Relaxed structures: Pm-3n Nb3Sn(111) on P-3m1 MgBe2N2(0001)

1 cell of Nb3Sn(111) on 7 of MgBe2N2(0001), with [10-1] along [5-4-10]; the film is strained by +3.9% and +3.9% in the plane and −3.7% along its normal. The learned potential PET-MAD placed the film on the substrate, for up to three pairs of terminations. DFT then relaxed up to 6 Å on each side of the interface, with the rest of the substrate held and the rest of the film rigid, and the same atoms of each slab alone.

The interface (56 Be, 28 Mg, 56 N, 24 Nb and 8 Sn atoms), relaxed in r2SCAN+rVV10:
172
Lattice="-1.4686 7.6311 0 -5.8744 -5.0874 0 0 0 44.8" pbc="T T F"
Be -5.872 -1.695 6.854
Be -2.935 -1.695 6.854
Be -4.403 0.849 6.854
Be -1.466 0.849 6.854
Be -5.872 3.392 6.854
Be -2.935 3.392 6.854
Be -1.466 5.936 6.854
N -5.872 -3.391 7.201
N -4.404 -0.847 7.201
N -1.466 -0.847 7.201
N -5.872 1.697 7.201
N -2.935 1.696 7.201
N -4.404 4.24 7.201
N -1.466 4.24 7.201
Mg -4.4 -2.542 8.648
Mg -5.869 0.002 8.648
Mg -2.932 0.002 8.648
Mg -7.338 2.545 8.648
Mg -4.4 2.545 8.648
Mg -1.463 2.545 8.648
Mg -2.932 5.089 8.648
N -5.87 -1.695 10.05
N -2.933 -1.695 10.05
N -4.402 0.849 10.05
N -1.465 0.849 10.05
N -5.87 3.393 10.05
N -2.933 3.393 10.05
N -1.465 5.936 10.05
Be -5.872 -3.39 10.522
Be -4.403 -0.846 10.522
Be -1.466 -0.846 10.522
Be -5.872 1.697 10.522
Be -2.934 1.697 10.522
Be -4.403 4.241 10.522
Be -1.466 4.241 10.522
Be -5.874 -1.696 11.813
Be -2.937 -1.696 11.813
Be -4.406 0.848 11.813
Be -1.469 0.848 11.813
Be -5.874 3.392 11.813
Be -2.937 3.392 11.813
Be -1.469 5.935 11.813
N -5.874 -3.392 12.293
N -4.406 -0.848 12.293
N -1.469 -0.848 12.293
N -5.874 1.696 12.293
N -2.937 1.696 12.293
N -4.406 4.239 12.293
N -1.469 4.239 12.293
Mg -4.406 -2.544 13.689
Mg -5.874 0 13.689
Mg -2.937 0 13.689
Mg 0 0 13.689
Mg -4.406 2.544 13.689
Mg -1.469 2.544 13.689
Mg -2.937 5.087 13.689
N -5.874 -1.696 15.086
N -2.937 -1.696 15.086
N -4.406 0.848 15.086
N -1.469 0.848 15.086
N -5.874 3.392 15.086
N -2.937 3.392 15.086
N -1.469 5.935 15.086
Be -5.874 -3.392 15.565
Be -4.406 -0.848 15.565
Be -1.469 -0.848 15.565
Be -5.874 1.696 15.565
Be -2.937 1.696 15.565
Be -4.406 4.239 15.565
Be -1.469 4.239 15.565
Be -5.874 -1.696 16.867
Be -2.937 -1.696 16.867
Be -4.406 0.848 16.867
Be -1.469 0.848 16.867
Be -5.874 3.392 16.867
Be -2.937 3.392 16.867
Be -1.469 5.935 16.867
N -5.874 -3.392 17.346
N -4.406 -0.848 17.346
N -1.469 -0.848 17.346
N -5.874 1.696 17.346
N -2.937 1.696 17.346
N -4.406 4.239 17.346
N -1.469 4.239 17.346
Mg -4.406 -2.544 18.743
Mg -5.874 0 18.743
Mg -2.937 0 18.743
Mg 0 0 18.743
Mg -4.406 2.544 18.743
Mg -1.469 2.544 18.743
Mg -2.937 5.087 18.743
N -5.874 -1.696 20.139
N -2.937 -1.696 20.139
N -4.406 0.848 20.139
N -1.469 0.848 20.139
N -5.874 3.392 20.139
N -2.937 3.392 20.139
N -1.469 5.935 20.139
Be -5.874 -3.392 20.619
Be -4.406 -0.848 20.619
Be -1.469 -0.848 20.619
Be -5.874 1.696 20.619
Be -2.937 1.696 20.619
Be -4.406 4.239 20.619
Be -1.469 4.239 20.619
Be -5.869 -1.702 21.917
Be -2.944 -1.698 21.913
Be -4.406 0.848 21.914
Be -1.466 0.855 21.917
Be -5.882 3.39 21.917
Be -2.932 3.387 21.913
Be -1.467 5.943 21.913
N -5.874 -3.392 22.409
N -4.405 -0.859 22.379
N -1.47 -0.848 22.4
N -5.884 1.701 22.379
N -2.928 1.702 22.378
N -4.405 4.238 22.399
N -1.467 4.241 22.4
Mg -4.392 -2.544 23.821
Mg -5.865 -0.005 23.774
Mg -2.937 0.011 23.773
Mg -4.415 2.538 23.773
Mg -1.475 2.556 23.821
Mg -2.937 5.087 23.785
Mg -1.476 7.619 23.821
N -4.406 0.848 25.006
N -2.942 -1.708 25.247
N -2.924 3.393 25.247
N -5.872 -1.664 25.26
N -1.497 0.834 25.259
N -5.848 3.374 25.26
N -1.476 5.946 25.251
Be -5.874 -3.391 25.638
Be -4.339 -0.768 25.63
Be -5.837 1.599 25.63
Be -3.039 1.712 25.629
Be -1.493 -0.942 25.69
Be -4.312 4.265 25.689
Be -1.539 4.307 25.69
Nb -5.886 -1.679 27.456
Nb -1.476 0.83 27.455
Nb -5.854 3.396 27.456
Nb -3.149 -1.841 27.872
Sn -4.407 0.847 27.869
Nb -2.707 3.273 27.869
Nb -1.487 6.191 27.866
Sn -5.876 -3.392 29.675
Nb -5.954 -0.349 30.016
Nb -2.598 0.107 30.015
Nb -4.67 2.786 30.016
Sn -2.938 5.088 30.561
Nb -4.28 -1.996 31.439
Nb -6.936 2.163 31.445
Nb -2.005 2.379 31.444
Sn -4.408 0.848 32.155
Nb -1.846 -0.59 32.892
Nb -4.445 3.786 32.89
Nb -1.057 4.436 32.891
Sn -5.875 -3.392 33.65
Nb -4.044 -1.107 34.449
Nb -6.28 1.513 34.448
Nb -2.894 2.136 34.453
Sn -2.937 5.084 34.919
Nb -6.367 -1.434 35.885
Nb -1.45 0.291 35.888
Nb -5.407 3.686 35.888
Sn -4.41 0.844 36.657
Nb -3.167 -1.861 37.121
Nb -2.687 3.266 37.122
Nb -1.497 6.226 37.123
Sn -5.883 -3.39 38.009

The strained slab of Pm-3n Nb3Sn(111) alone (24 Nb and 8 Sn atoms), relaxed in r2SCAN+rVV10:
32
Lattice="-1.4686 7.6311 0 -5.8744 -5.0874 0 0 0 24" pbc="T T F"
Nb -5.953 -1.717 6.61
Nb -1.415 0.792 6.61
Nb -5.858 3.466 6.607
Sn -4.406 0.847 7.054
Nb -3.451 -2.07 7.909
Nb -2.355 3.13 7.912
Nb -1.53 6.567 7.913
Sn -5.873 -3.393 8.898
Nb -5.942 -0.46 9.27
Nb -2.508 0.167 9.268
Nb -4.766 2.829 9.269
Sn -2.936 5.086 10.075
Nb -4.308 -2.033 10.823
Nb -6.945 2.205 10.825
Nb -1.957 2.368 10.827
Sn -4.402 0.846 11.518
Nb -1.84 -0.593 12.254
Nb -4.439 3.783 12.253
Nb -1.051 4.433 12.254
Sn -5.869 -3.395 13.012
Nb -4.038 -1.11 13.812
Nb -6.274 1.51 13.81
Nb -2.888 2.133 13.815
Sn -2.931 5.082 14.282
Nb -6.361 -1.437 15.247
Nb -1.444 0.288 15.251
Nb -5.401 3.683 15.251
Sn -4.403 0.841 16.019
Nb -3.161 -1.864 16.483
Nb -2.681 3.263 16.484
Nb -1.491 6.223 16.486
Sn -5.877 -3.393 17.371

The interface (56 Be, 28 Mg, 56 N, 24 Nb and 8 Sn atoms), relaxed in r2SCAN+rVV10:
172
Lattice="-1.4686 7.6311 0 -5.8744 -5.0874 0 0 0 44.8" pbc="T T F"
Be -5.872 -1.695 6.953
Be -2.935 -1.695 6.953
Be -4.403 0.849 6.953
Be -1.466 0.849 6.953
Be -5.872 3.392 6.953
Be -2.935 3.392 6.953
Be -1.466 5.936 6.953
N -5.872 -3.391 7.3
N -4.404 -0.847 7.3
N -1.466 -0.847 7.3
N -5.872 1.697 7.3
N -2.935 1.696 7.3
N -4.404 4.24 7.3
N -1.466 4.24 7.3
Mg -4.4 -2.542 8.747
Mg -5.869 0.002 8.747
Mg -2.932 0.002 8.747
Mg -7.338 2.545 8.747
Mg -4.4 2.545 8.747
Mg -1.463 2.545 8.747
Mg -2.932 5.089 8.747
N -5.87 -1.695 10.149
N -2.933 -1.695 10.149
N -4.402 0.849 10.149
N -1.465 0.849 10.149
N -5.87 3.393 10.149
N -2.933 3.393 10.149
N -1.465 5.936 10.149
Be -5.872 -3.39 10.621
Be -4.403 -0.846 10.621
Be -1.466 -0.846 10.621
Be -5.872 1.697 10.621
Be -2.934 1.697 10.621
Be -4.403 4.241 10.621
Be -1.466 4.241 10.621
Be -5.874 -1.696 11.912
Be -2.937 -1.696 11.912
Be -4.406 0.848 11.912
Be -1.469 0.848 11.912
Be -5.874 3.392 11.912
Be -2.937 3.392 11.912
Be -1.469 5.935 11.912
N -5.874 -3.392 12.392
N -4.406 -0.848 12.392
N -1.469 -0.848 12.392
N -5.874 1.696 12.392
N -2.937 1.696 12.392
N -4.406 4.239 12.392
N -1.469 4.239 12.392
Mg -4.406 -2.544 13.788
Mg -5.874 0 13.788
Mg -2.937 0 13.788
Mg 0 0 13.788
Mg -4.406 2.544 13.788
Mg -1.469 2.544 13.788
Mg -2.937 5.087 13.788
N -5.874 -1.696 15.185
N -2.937 -1.696 15.185
N -4.406 0.848 15.185
N -1.469 0.848 15.185
N -5.874 3.392 15.185
N -2.937 3.392 15.185
N -1.469 5.935 15.185
Be -5.874 -3.392 15.664
Be -4.406 -0.848 15.664
Be -1.469 -0.848 15.664
Be -5.874 1.696 15.664
Be -2.937 1.696 15.664
Be -4.406 4.239 15.664
Be -1.469 4.239 15.664
Be -5.874 -1.696 16.966
Be -2.937 -1.696 16.966
Be -4.406 0.848 16.966
Be -1.469 0.848 16.966
Be -5.874 3.392 16.966
Be -2.937 3.392 16.966
Be -1.469 5.935 16.966
N -5.874 -3.392 17.445
N -4.406 -0.848 17.445
N -1.469 -0.848 17.445
N -5.874 1.696 17.445
N -2.937 1.696 17.445
N -4.406 4.239 17.445
N -1.469 4.239 17.445
Mg -4.406 -2.544 18.842
Mg -5.874 0 18.842
Mg -2.937 0 18.842
Mg 0 0 18.842
Mg -4.406 2.544 18.842
Mg -1.469 2.544 18.842
Mg -2.937 5.087 18.842
N -5.874 -1.696 20.238
N -2.937 -1.696 20.238
N -4.406 0.848 20.238
N -1.469 0.848 20.238
N -5.874 3.392 20.238
N -2.937 3.392 20.238
N -1.469 5.935 20.238
Be -5.874 -3.392 20.718
Be -4.406 -0.848 20.718
Be -1.469 -0.848 20.718
Be -5.874 1.696 20.718
Be -2.937 1.696 20.718
Be -4.406 4.239 20.718
Be -1.469 4.239 20.718
Be -5.874 -1.696 22.021
Be -2.947 -1.703 22.018
Be -4.406 0.836 22.009
Be -1.47 0.86 22.018
Be -5.884 3.398 22.009
Be -2.927 3.397 22.009
Be -1.458 5.931 22.018
N -5.886 -3.39 22.496
N -4.401 -0.858 22.496
N -1.469 -0.848 22.526
N -5.88 1.69 22.472
N -2.929 1.694 22.472
N -4.408 4.247 22.472
N -1.462 4.249 22.496
Mg -4.406 2.543 23.803
Mg -4.424 -2.558 23.922
Mg -5.853 -0.009 23.922
Mg -2.933 0.018 23.9
Mg -7.33 2.531 23.9
Mg -1.472 2.566 23.923
Mg -2.955 5.083 23.901
N -4.38 0.861 25.186
N -5.876 3.362 25.186
N -2.962 3.408 25.187
N -5.874 -1.696 25.306
N -2.931 -1.761 25.492
N -1.528 0.877 25.49
N -1.416 5.974 25.493
Be -5.746 1.742 25.685
Be -3.043 1.783 25.686
Be -4.43 4.105 25.683
Be -5.824 -3.519 25.808
Be -4.321 -0.741 25.807
Be -1.605 4.259 25.807
Be -1.47 -0.844 25.868
Sn -5.875 -1.695 27.569
Nb -2.705 -1.968 27.849
Nb -1.357 6.261 27.846
Nb -1.811 0.796 27.854
Sn -4.404 2.536 28.481
Nb -5.573 -3.794 29.335
Nb -4.204 -0.402 29.34
Nb -1.962 4.178 29.34
Sn -1.465 -0.851 30.257
Nb -5.895 1.235 30.739
Nb -2.53 1.902 30.737
Nb -4.791 4.481 30.738
Sn -5.874 -1.701 31.488
Nb -5.776 -4.619 32.272
Nb -3.395 -0.156 32.27
Nb -2.575 4.759 32.268
Sn -4.403 2.536 32.978
Nb -3.931 -2.37 33.672
Nb -6.267 0.314 33.671
Nb -1.545 2.038 33.674
Sn -1.464 -0.855 34.466
Nb -3.997 0.612 35.288
Nb -6.272 3.152 35.284
Nb -2.935 3.85 35.287
Sn -5.869 -1.699 35.601
Nb -3.107 -2.066 36.681
Nb -6.938 0.876 36.681
Nb -1.69 1.174 36.686
Sn -4.402 2.538 37.581
Nb -5.369 -3.354 37.875
Nb -4.7 -0.44 37.879
Nb -1.679 3.766 37.874

The strained slab of Pm-3n Nb3Sn(111) alone (24 Nb and 8 Sn atoms), relaxed in r2SCAN+rVV10:
32
Lattice="-1.4686 7.6311 0 -5.8744 -5.0874 0 0 0 24" pbc="T T F"
Sn -5.868 -1.699 6.753
Nb -2.705 -2.114 7.509
Nb -1.957 0.857 7.509
Nb -1.225 6.367 7.51
Sn -4.406 2.547 8.03
Nb -5.624 -3.713 8.804
Nb -4.258 -0.464 8.807
Nb -1.875 4.188 8.799
Sn -1.472 -0.846 9.749
Nb -5.925 1.216 10.223
Nb -2.495 1.901 10.222
Nb -4.806 4.527 10.226
Sn -5.879 -1.694 11.02
Nb -5.786 -4.603 11.756
Nb -3.405 -0.161 11.753
Nb -2.571 4.765 11.75
Sn -4.407 2.542 12.467
Nb -3.935 -2.364 13.161
Nb -6.271 0.32 13.16
Nb -1.549 2.044 13.163
Sn -1.468 -0.849 13.955
Nb -4.001 0.618 14.777
Nb -6.276 3.157 14.773
Nb -2.939 3.855 14.776
Sn -5.873 -1.694 15.09
Nb -3.111 -2.06 16.17
Nb -6.942 0.882 16.17
Nb -1.694 1.18 16.175
Sn -4.406 2.544 17.07
Nb -5.373 -3.349 17.364
Nb -4.704 -0.435 17.368
Nb -1.683 3.772 17.363
